Relaxed point defects in Sc5In2Bi2 (Cmce)

Each is one defect in a periodic cell, named by the atoms that it adds and removes. Nearby atoms may have rearranged, and its site needn't be the most stable one. Unless it was free, the lattice is the bulk crystal's, which may come from another functional.

One Sc vacancy (Bi12In12Sc29, net moment 1.9 μB), relaxed in r2SCAN:
53
Lattice="0 -7.7551 7.761 7.4399 11.6326 0 -7.4399 11.6326 0" pbc="T T T"
Bi -3.04 7.711 0.019
Bi 3.068 7.776 0.005
Sc -7.391 11.647 0.023
Bi 4.4 11.632 0.011
Bi 3.058 15.494 0.007
In 0.099 2.82 1.044
In -0.015 10.606 1.013
In -0.012 18.36 1.036
Sc -1.933 5.135 1.284
Sc 1.973 5.182 1.291
Sc -5.459 9.044 1.265
Sc 5.495 9.079 1.312
Sc -2.058 12.934 1.309
Sc 1.954 12.922 1.285
Sc -1.99 1.312 2.591
Sc -1.973 9.082 2.61
Sc 1.959 9.054 2.592
Sc -2.003 16.801 2.627
Sc 1.97 16.812 2.584
In -0.019 14.477 2.842
In 0.013 -1.001 2.856
In -0.001 6.73 2.855
Sc 0.007 -3.852 3.88
Bi 3.043 3.84 3.87
Bi -3.046 3.901 3.872
Sc 0.04 3.865 3.865
Bi -4.384 7.76 3.878
Bi 4.388 7.774 3.891
Bi -3.083 11.643 3.885
Sc -0.035 11.63 3.882
Bi 3.036 11.635 3.882
In -0.001 1.041 4.882
In 0.017 8.782 4.906
In 0.005 16.542 4.897
Sc -1.942 -1.266 5.142
Sc 1.984 -1.289 5.167
Sc -1.96 6.46 5.167
Sc 1.978 6.452 5.17
Sc -1.976 14.218 5.166
Sc 1.974 14.22 5.151
Sc -1.986 2.549 6.446
Sc 1.973 2.612 6.47
Sc -5.452 6.441 6.468
Sc 5.483 6.438 6.476
Sc 1.964 10.332 6.481
Sc -1.952 10.354 6.453
In 0.006 -2.859 6.736
In -0.017 4.92 6.744
In 0.004 12.67 6.729
Sc 0.013 0 7.739
Bi -4.392 3.836 7.741
Bi -3.054 7.78 7.748
Sc -0.006 7.765 7.76

One In vacancy (Bi12In11Sc30, net moment 5.9 μB), relaxed in r2SCAN:
53
Lattice="0 -7.7551 7.761 7.4399 11.6326 0 -7.4399 11.6326 0" pbc="T T T"
Sc 0 -0.001 0.047
Bi -4.401 11.643 0.035
Bi 4.401 11.643 0.035
In 0 2.872 1.039
In 0 10.627 1.026
In 0 18.338 1.028
Sc -1.971 5.211 1.283
Sc 1.971 5.211 1.283
Sc -5.493 9.035 1.281
Sc 5.493 9.035 1.281
Sc -1.985 12.953 1.301
Sc 1.985 12.953 1.301
Sc -1.869 1.253 2.644
Sc 1.869 1.253 2.644
Sc -1.958 9.058 2.573
Sc 1.958 9.058 2.573
Sc -1.951 16.757 2.602
Sc 1.951 16.757 2.602
In 0 6.742 2.824
In 0 -1.034 2.918
In 0 14.462 2.868
Bi -4.375 7.706 3.832
Bi 4.375 7.706 3.832
Bi -3.023 3.842 3.892
Bi 3.023 3.842 3.892
Sc 0 3.897 3.899
Bi -3.067 11.621 3.872
Sc 0 11.632 3.878
Bi 3.067 11.621 3.872
Sc 0 19.386 3.872
In 0 8.801 4.897
In 0 16.531 4.93
Sc -1.972 -1.347 5.142
Sc 1.972 -1.347 5.142
Sc -1.949 6.481 5.154
Sc 1.949 6.481 5.154
Sc -1.973 14.202 5.186
Sc 1.973 14.202 5.186
Sc -1.934 2.678 6.505
Sc 1.934 2.678 6.505
Sc -5.481 6.469 6.486
Sc 5.481 6.469 6.486
Sc -1.955 10.354 6.47
Sc 1.955 10.354 6.47
In 0 -2.836 6.732
In 0 12.669 6.732
In 0 4.954 6.751
Sc 0 0.044 7.694
Bi -3.022 0.059 7.674
Bi 3.022 0.059 7.674
Bi -3.06 7.787 7.747
Bi 3.06 7.787 7.747
Sc 0 7.769 7.758

One Bi vacancy (Bi11In12Sc30, net moment 5.3 μB), relaxed in r2SCAN:
53
Lattice="0 -7.7551 7.761 7.4399 11.6326 0 -7.4399 11.6326 0" pbc="T T T"
Bi 4.375 11.633 0
Sc 7.408 11.633 0
Bi -3.079 15.385 0.045
Sc 0.009 15.507 0.016
Bi 3.067 15.526 0.034
In -0.013 2.849 1.021
In 0.028 10.583 1.031
In -0.001 18.354 1.029
Sc -1.968 5.219 1.299
Sc 1.965 5.159 1.277
Sc 5.474 9.037 1.284
Sc -5.486 9.11 1.294
Sc -1.896 12.873 1.284
Sc 1.955 12.918 1.29
Sc 1.96 1.329 2.543
Sc -1.986 1.325 2.603
Sc -1.936 9.02 2.586
Sc 1.974 9.035 2.587
Sc -1.942 16.783 2.604
Sc 1.938 16.79 2.619
In -0.002 -1.007 2.831
In 0.017 6.72 2.846
In 0.007 14.46 2.873
Bi -3.087 11.594 3.768
Sc 0.005 3.887 3.876
Bi 3.051 3.89 3.889
Sc -7.426 7.755 3.88
Bi -4.383 7.755 3.88
Bi 4.401 7.755 3.88
Sc 0.005 11.623 3.885
Bi 3.051 11.62 3.872
Bi -3.087 3.916 3.993
In 0.007 1.05 4.888
In 0.017 8.79 4.915
In -0.002 16.517 4.93
Sc 1.938 -1.279 5.142
Sc -1.942 -1.273 5.157
Sc -1.936 6.49 5.175
Sc 1.974 6.475 5.174
Sc -1.986 14.185 5.158
Sc 1.96 14.181 5.218
Sc -1.896 2.637 6.477
Sc 1.955 2.592 6.471
Sc -5.486 6.4 6.467
Sc 5.474 6.473 6.477
Sc -1.968 10.291 6.462
Sc 1.965 10.351 6.484
In -0.001 -2.843 6.732
In 0.028 4.927 6.73
In -0.013 12.661 6.74
Sc 0.009 0.003 7.745
Bi 3.067 -0.016 7.727
Bi -3.079 0.125 7.716
